Relaxed structures: Fm-3m MgO(100) on P63/mmc AgCoO2(0001)

5 cells of MgO(100) on 6 of AgCoO2(0001), with [011] along [11-20]; the film is strained by +0.2% and −3.6% in the plane and +1.1% along its normal. The learned potential PET-MAD placed the film on the substrate, for up to three pairs of terminations. DFT then relaxed up to 6 Å on each side of the interface, with the rest of the substrate held and the rest of the film rigid, and the same atoms of each slab alone.

The interface (24 Ag, 24 Co, 45 Mg and 93 O atoms), relaxed in r2SCAN+rVV10:
186
Lattice="2.8529 0 0 0 14.8242 0 0 0 57.6" pbc="T T F"
Ag 1.434 0.669 7.197
Ag 1.434 5.61 7.197
Ag 1.434 10.552 7.197
O 2.853 1.622 8.88
O 1.427 4.153 8.922
O 2.853 6.564 8.88
O 1.427 9.094 8.922
O 2.853 11.505 8.88
O 1.427 14.036 8.922
Co 1.425 2.477 9.822
Co 1.425 7.418 9.822
Co 1.425 12.36 9.822
Co 2.851 0.002 9.877
Co 2.851 4.943 9.877
Co 2.851 9.884 9.877
O 1.425 0.843 10.8
O 2.852 3.282 10.784
O 1.425 5.784 10.8
O 2.852 8.223 10.784
O 1.425 10.726 10.8
O 2.852 13.164 10.784
Ag 1.427 0.824 12.893
Ag 0 3.294 12.893
Ag 1.427 5.765 12.893
Ag 0 8.236 12.893
Ag 1.427 10.706 12.893
Ag 0 13.177 12.893
O 1.427 0.824 14.995
O 0 3.294 14.995
O 1.427 5.765 14.995
O 0 8.236 14.995
O 1.427 10.706 14.995
O 0 13.177 14.995
Co 0 0 15.953
Co 1.427 2.471 15.953
Co 0 4.941 15.953
Co 1.427 7.412 15.953
Co 0 9.883 15.953
Co 1.427 12.354 15.953
O 0 1.647 16.912
O 1.427 4.118 16.912
O 0 6.589 16.912
O 1.427 9.059 16.912
O 0 11.53 16.912
O 1.427 14.001 16.912
Ag 0 1.647 19.014
Ag 1.427 4.118 19.014
Ag 0 6.589 19.014
Ag 1.427 9.059 19.014
Ag 0 11.53 19.014
Ag 1.427 14.001 19.014
O 0 1.647 21.116
O 1.427 4.118 21.116
O 0 6.589 21.116
O 1.427 9.059 21.116
O 0 11.53 21.116
O 1.427 14.001 21.116
Co 0 0 22.075
Co 1.427 2.471 22.075
Co 0 4.941 22.075
Co 1.427 7.412 22.075
Co 0 9.883 22.075
Co 1.427 12.354 22.075
O 1.427 0.824 23.033
O 0 3.294 23.033
O 1.427 5.765 23.033
O 0 8.236 23.033
O 1.427 10.706 23.033
O 0 13.177 23.033
Ag 1.427 0.824 25.135
Ag 0 3.294 25.135
Ag 1.427 5.765 25.135
Ag 0 8.236 25.135
Ag 1.427 10.706 25.135
Ag 0 13.177 25.135
O 1.416 0.815 27.234
O 2.845 3.306 27.245
O 2.838 8.216 27.214
O 1.406 10.714 27.223
O 1.414 5.743 27.263
O 2.835 13.169 27.255
Co 2.832 9.88 28.145
Co 1.416 2.486 28.186
Co 1.412 7.389 28.171
Co 1.405 12.371 28.22
Co 2.84 14.798 28.213
Co 2.841 4.913 28.256
O 2.847 1.648 29.12
O 1.412 9.055 29.099
O 1.414 4.082 29.177
O 2.837 6.622 29.158
O 2.827 11.493 29.152
O 1.411 13.998 29.15
Ag 1.108 10.578 30.916
Ag 0.07 7.903 30.963
Ag 0.254 1.877 31.128
O 0.379 1.957 33.329
Mg 1.807 0.407 33.402
Mg 1.799 3.493 33.396
O 0.373 4.92 33.436
Mg 1.797 6.381 33.412
O 0.376 7.869 33.44
Mg 1.82 9.366 33.422
O 0.402 10.86 33.45
Mg 1.822 12.34 33.417
O 0.386 13.805 33.442
O 1.807 0.485 35.527
O 1.803 3.417 35.526
Mg 0.375 4.919 35.541
Mg 0.384 13.804 35.543
Mg 0.378 1.951 35.552
O 1.802 6.395 35.561
Mg 0.379 7.877 35.561
O 1.81 9.36 35.559
Mg 0.388 10.847 35.56
O 1.814 12.33 35.568
Mg 1.805 0.467 37.673
O 0.378 1.95 37.669
Mg 1.803 3.432 37.673
O 0.377 4.906 37.67
Mg 1.804 6.395 37.673
O 0.379 7.876 37.681
Mg 1.806 9.361 37.677
O 0.381 10.844 37.682
Mg 1.808 12.327 37.673
O 0.38 13.817 37.671
O 1.804 0.466 39.796
Mg 0.377 1.948 39.796
O 1.804 3.431 39.796
Mg 0.377 4.913 39.796
O 1.804 6.395 39.796
Mg 0.377 7.878 39.796
O 1.804 9.36 39.796
Mg 0.377 10.843 39.796
O 1.804 12.325 39.796
Mg 0.377 13.808 39.796
Mg 1.804 0.466 41.913
O 0.377 1.948 41.913
Mg 1.804 3.431 41.913
O 0.377 4.913 41.913
Mg 1.804 6.395 41.913
O 0.377 7.878 41.913
Mg 1.804 9.36 41.913
O 0.377 10.843 41.913
Mg 1.804 12.325 41.913
O 0.377 13.808 41.913
O 1.804 0.466 44.029
Mg 0.377 1.948 44.029
O 1.804 3.431 44.029
Mg 0.377 4.913 44.029
O 1.804 6.395 44.029
Mg 0.377 7.878 44.029
O 1.804 9.36 44.029
Mg 0.377 10.843 44.029
O 1.804 12.325 44.029
Mg 0.377 13.808 44.029
Mg 1.802 0.465 46.148
O 0.376 1.948 46.129
Mg 1.802 3.43 46.148
O 0.376 4.913 46.129
Mg 1.802 6.395 46.148
O 0.376 7.878 46.129
Mg 1.802 9.36 46.148
O 0.376 10.842 46.129
Mg 1.802 12.325 46.148
O 0.376 13.807 46.129
O 1.801 0.465 48.241
O 1.801 3.43 48.241
O 1.801 6.395 48.241
O 1.801 9.36 48.241
O 1.801 12.325 48.241
Mg 0.375 1.948 48.26
Mg 0.375 4.913 48.26
Mg 0.375 7.877 48.26
Mg 0.375 10.842 48.26
Mg 0.375 13.807 48.26
Mg 1.801 0.465 50.368
O 0.374 1.948 50.38
Mg 1.801 3.43 50.368
O 0.374 4.913 50.38
Mg 1.801 6.395 50.368
O 0.374 7.877 50.38
Mg 1.801 9.36 50.368
O 0.374 10.842 50.38
Mg 1.801 12.325 50.368
O 0.374 13.807 50.38

The strained slab of Fm-3m MgO(100) alone (45 Mg and 45 O atoms), relaxed in r2SCAN+rVV10:
90
Lattice="2.8529 0 0 0 14.8242 0 0 0 30.24" pbc="T T F"
O 0.36 1.933 6.616
O 0.36 4.898 6.616
O 0.36 7.863 6.616
O 0.36 10.827 6.616
O 0.36 13.792 6.616
Mg 1.786 0.45 6.654
Mg 1.786 3.415 6.654
Mg 1.786 6.38 6.654
Mg 1.786 9.345 6.654
Mg 1.786 12.31 6.654
O 1.786 0.45 8.763
Mg 0.36 1.933 8.757
O 1.786 3.415 8.763
Mg 0.36 4.898 8.757
O 1.786 6.38 8.763
Mg 0.36 7.863 8.757
O 1.786 9.345 8.763
Mg 0.36 10.827 8.757
O 1.786 12.31 8.763
Mg 0.36 13.792 8.757
Mg 1.787 0.45 10.883
O 0.36 1.933 10.882
Mg 1.787 3.415 10.883
O 0.36 4.898 10.882
Mg 1.787 6.38 10.883
O 0.36 7.863 10.882
Mg 1.787 9.345 10.883
O 0.36 10.827 10.882
Mg 1.787 12.31 10.883
O 0.36 13.792 10.882
O 1.787 0.45 13.004
Mg 0.36 1.933 13.004
O 1.787 3.415 13.004
Mg 0.36 4.898 13.004
O 1.787 6.38 13.004
Mg 0.36 7.863 13.004
O 1.787 9.345 13.004
Mg 0.36 10.827 13.004
O 1.787 12.31 13.004
Mg 0.36 13.792 13.004
Mg 1.787 0.45 15.12
O 0.36 1.933 15.12
Mg 1.787 3.415 15.12
O 0.36 4.898 15.12
Mg 1.787 6.38 15.12
O 0.36 7.863 15.12
Mg 1.787 9.345 15.12
O 0.36 10.827 15.12
Mg 1.787 12.31 15.12
O 0.36 13.792 15.12
O 1.787 0.45 17.236
Mg 0.36 1.933 17.236
O 1.787 3.415 17.236
Mg 0.36 4.898 17.236
O 1.787 6.38 17.236
Mg 0.36 7.863 17.236
O 1.787 9.345 17.236
Mg 0.36 10.827 17.236
O 1.787 12.31 17.236
Mg 0.36 13.792 17.236
O 0.359 1.933 19.337
O 0.359 4.897 19.337
O 0.359 7.862 19.337
O 0.359 10.827 19.337
O 0.359 13.792 19.337
Mg 1.785 0.45 19.356
Mg 1.785 3.415 19.356
Mg 1.785 6.38 19.356
Mg 1.785 9.345 19.356
Mg 1.785 12.309 19.356
O 1.784 0.45 21.449
O 1.784 3.415 21.449
O 1.784 6.38 21.449
O 1.784 9.344 21.449
O 1.784 12.309 21.449
Mg 0.358 1.932 21.468
Mg 0.358 4.897 21.468
Mg 0.358 7.862 21.468
Mg 0.358 10.827 21.468
Mg 0.358 13.792 21.468
Mg 1.784 0.45 23.576
O 0.358 1.932 23.588
Mg 1.784 3.415 23.576
O 0.358 4.897 23.588
Mg 1.784 6.38 23.576
O 0.358 7.862 23.588
Mg 1.784 9.345 23.576
O 0.358 10.827 23.588
Mg 1.784 12.309 23.576
O 0.358 13.792 23.588
